Relaxed surfaces of Cd2GeAs4 (Pnma)

Miller indices refer to the conventional cell with roughly a = 7.2 Å, b = 7.4 Å, c = 12.7 Å. A slab's termination, or an adsorbate's site, needn't be the most stable one. Unless it was free, the lattice is the bulk crystal's, which may come from another functional.

A (001) slab (16 As, 8 Cd and 4 Ge atoms), relaxed in r2SCAN:
28
Lattice="7.2921 0 0 0 7.4665 0 0 0 25.2057" pbc="T T F"
As 3.95 3.817 6.982
As 3.95 7.383 6.982
Cd 6.298 3.751 8.149
Cd 6.298 7.448 8.149
Ge 3.173 1.867 8.263
As 2.959 5.6 8.359
As 0.786 1.867 8.834
As 6.648 5.6 10.082
As 4.455 1.867 10.364
Ge 4.261 5.6 10.482
Cd 0.764 0.245 11.073
Cd 0.764 3.488 11.073
As 3.371 0.1 11.652
As 3.371 3.633 11.652
As 7.017 0.1 13.553
As 7.017 3.633 13.553
Cd 4.41 0.245 14.133
Cd 4.41 3.488 14.133
Ge 0.615 5.6 14.723
As 0.809 1.867 14.842
As 3.002 5.6 15.124
As 4.432 1.867 16.372
As 6.605 5.6 16.846
Ge 6.819 1.867 16.942
Cd 2.651 3.751 17.057
Cd 2.651 7.448 17.057
As 0.304 3.817 18.223
As 0.304 7.383 18.223

A (101) slab (32 As, 16 Cd and 8 Ge atoms), relaxed in r2SCAN:
56
Lattice="7.4665 0 0 0 14.6776 0 0 0 26.5937" pbc="T T F"
As 1.867 10.481 7.354
As 1.867 3.366 7.473
Cd 0.153 5.147 8.165
Cd 3.58 5.147 8.165
As 0.061 0.116 8.455
As 3.672 0.116 8.455
Cd 0.307 12.172 8.626
Cd 3.426 12.172 8.626
As 5.6 8.981 9
Ge 1.867 8.929 9.183
As 3.801 7.403 9.414
As 7.399 7.403 9.414
As 5.6 3.089 9.735
Ge 5.6 0.555 9.891
Ge 1.867 2.854 9.884
As 1.867 0.387 10.126
As 0.082 11.397 11.215
As 3.651 11.397 11.215
As 3.771 3.643 11.271
As 7.429 3.643 11.271
Ge 5.6 9.924 11.31
As 1.867 9.76 11.53
Cd 3.902 6.304 11.886
Cd 7.298 6.304 11.886
As 5.6 0.019 12.299
As 5.6 8.188 12.998
Cd 3.86 1.819 13.279
Cd 7.339 1.819 13.279
Cd 0.127 13.045 13.314
Cd 3.606 13.045 13.314
As 1.867 6.676 13.596
As 1.867 0.167 14.295
Cd 0.169 8.56 14.708
Cd 3.564 8.56 14.708
As 5.6 5.104 15.064
Ge 1.867 4.94 15.284
As 0.038 11.22 15.323
As 3.696 11.22 15.323
As 3.816 3.467 15.379
As 7.384 3.467 15.379
As 5.6 14.476 16.468
Ge 5.6 12.01 16.71
Ge 1.867 14.309 16.702
As 1.867 11.775 16.859
As 0.068 7.461 17.18
As 3.665 7.461 17.18
Ge 5.6 5.935 17.41
As 1.867 5.882 17.594
Cd 4.041 2.692 17.968
Cd 7.159 2.692 17.968
As 3.794 0.07 18.138
As 7.406 0.07 18.138
Cd 3.886 9.716 18.429
Cd 7.313 9.716 18.429
As 5.6 11.498 19.121
As 5.6 4.382 19.24

A (100) slab (32 As, 16 Cd and 8 Ge atoms), relaxed in r2SCAN:
56
Lattice="7.4665 0 0 0 12.738 0 0 0 26.9266" pbc="T T F"
As 5.6 6.002 6.931
Ge 1.867 11.638 7.171
As 5.6 11.689 7.164
As 0.03 2.313 7.568
As 3.703 2.313 7.568
Cd 4.098 7.958 7.919
Cd 7.102 7.958 7.919
As 3.776 10.535 8.315
As 7.424 10.535 8.315
As 1.867 1.135 8.526
Ge 5.6 1.052 8.499
Cd 3.891 4.792 8.654
Cd 7.309 4.792 8.654
As 1.867 6.754 8.807
As 5.6 0.461 10.877
Cd 3.918 11.039 10.94
Cd 7.282 11.039 10.94
As 5.6 7.396 10.974
Ge 1.867 7.353 11.143
As 0.059 4.144 11.308
As 3.675 4.144 11.308
As 3.785 8.598 12.066
As 7.415 8.598 12.066
Cd 0.141 1.632 12.227
Cd 3.593 1.632 12.227
As 1.867 12.252 12.248
Ge 5.6 5.308 12.309
As 1.867 5.281 12.491
As 5.6 11.65 14.435
Ge 1.867 11.677 14.617
As 5.6 5.883 14.679
Cd 3.874 8.001 14.7
Cd 7.326 8.001 14.7
As 0.051 2.229 14.861
As 3.682 2.229 14.861
As 3.792 10.513 15.619
As 7.408 10.513 15.619
Ge 5.6 0.984 15.784
As 1.867 1.026 15.952
Cd 0.184 4.67 15.986
Cd 3.549 4.67 15.986
As 1.867 6.83 16.05
As 5.6 0.385 18.119
Cd 0.157 11.161 18.272
Cd 3.576 11.161 18.272
Ge 1.867 7.421 18.428
As 5.6 7.504 18.4
As 0.042 4.166 18.612
As 3.691 4.166 18.612
Cd 0.365 1.589 19.008
Cd 3.369 1.589 19.008
As 3.764 8.682 19.359
As 7.436 8.682 19.359
As 1.867 5.32 19.763
Ge 5.6 5.269 19.755
As 1.867 12.371 19.996
